Relaxed structures from a DFT study of a free-standing 1.23 nm thick (111) film of CoSi2 (Fm-3m); 12 atomic layers, both faces Si-terminated and cut 0.77 Å above the next Co layer, with 8.2 H atoms/nm² adsorbed in an ordered layer on the top face

They can include metastable forms, forms that only their symmetry keeps from distorting, and reference structures, such as a clean host or a free molecule. Many lattices were held, and may come from another functional.

A film (4 Co, 1 H and 8 Si atoms), relaxed in PBEsol:
13
Lattice="3.757 0 0 1.8785 3.2536 0 0 0 25.7" pbc="T T F"
Si 3.773 2.171 7.546
Co 1.895 1.087 8.216
Si 0.016 0.002 9.021
Si 1.888 1.091 10.5
Co 0.008 0.006 11.327
Si 3.766 2.175 12.098
Si 0.011 0.01 13.605
Co 3.771 2.18 14.426
Si 1.891 1.095 15.053
Si 3.719 2.152 16.781
Co 1.84 1.067 17.264
Si 5.597 3.236 18.083
H 3.715 0.002 19.595

A film (4 Co, 1 H and 8 Si atoms), relaxed in PBEsol:
13
Lattice="3.757 0 0 1.8785 3.2536 0 0 0 25.7" pbc="T T F"
Si 3.74 2.203 7.594
Co 1.859 1.118 8.25
Si 3.737 0.034 8.999
Si 1.861 1.131 10.541
Co 3.736 0.046 11.302
Si 3.734 2.215 12.042
Si 3.731 0.051 13.591
Co 3.728 2.219 14.363
Si 1.849 1.134 15.105
Si 3.731 2.217 16.611
Co 1.886 1.151 17.495
Si 3.762 0.065 17.97
H 1.267 0.793 18.915

A film (4 Co, 1 H and 8 Si atoms), relaxed in PBEsol:
13
Lattice="3.757 0 0 1.8785 3.2536 0 0 0 25.7" pbc="T T F"
Si 3.761 2.135 7.612
Co 1.883 1.053 8.267
Si 1.883 3.222 9.016
Si 1.883 1.039 10.559
Co 1.883 3.211 11.32
Si 3.761 2.127 12.06
Si 1.883 3.202 13.609
Co 3.761 2.118 14.381
Si 1.883 1.035 15.123
Si 3.761 2.116 16.629
Co 1.883 0.993 17.514
Si 1.883 3.164 17.99
H 1.883 1.705 18.935

A film (4 Co, 1 H and 8 Si atoms), relaxed in r2SCAN:
13
Lattice="3.757 0 0 1.8785 3.2536 0 0 0 25.7" pbc="T T F"
Si 3.761 2.132 7.583
Co 1.883 1.047 8.246
Si 1.883 3.216 9.011
Si 1.883 1.039 10.535
Co 1.883 3.209 11.311
Si 3.761 2.125 12.078
Si 1.883 3.192 13.603
Co 3.761 2.107 14.393
Si 1.883 1.025 15.137
Si 3.761 2.123 16.641
Co 1.883 1 17.533
Si 1.883 3.163 18
H 1.883 1.741 18.943
